Relaxed crystal structures

Mn15Co4Ga (P4/mmm), relaxed in r2SCAN:
{"group": "P4/mmm", "cell": {"a": 4.122, "c": 15.614}, "sites": [["Mn", "1a", 0, 0, 0], ["Mn", "2e", 0, 0.5, 0.5], ["Mn", "2g", 0, 0, 0.2045], ["Mn", "2g", 0, 0, 0.4012], ["Mn", "4i", 0, 0.5, 0.1057], ["Mn", "4i", 0, 0.5, 0.3026], ["Co", "2h", 0.5, 0.5, 0.2029], ["Co", "2h", 0.5, 0.5, 0.4013], ["Ga", "1c", 0.5, 0.5, 0]]}
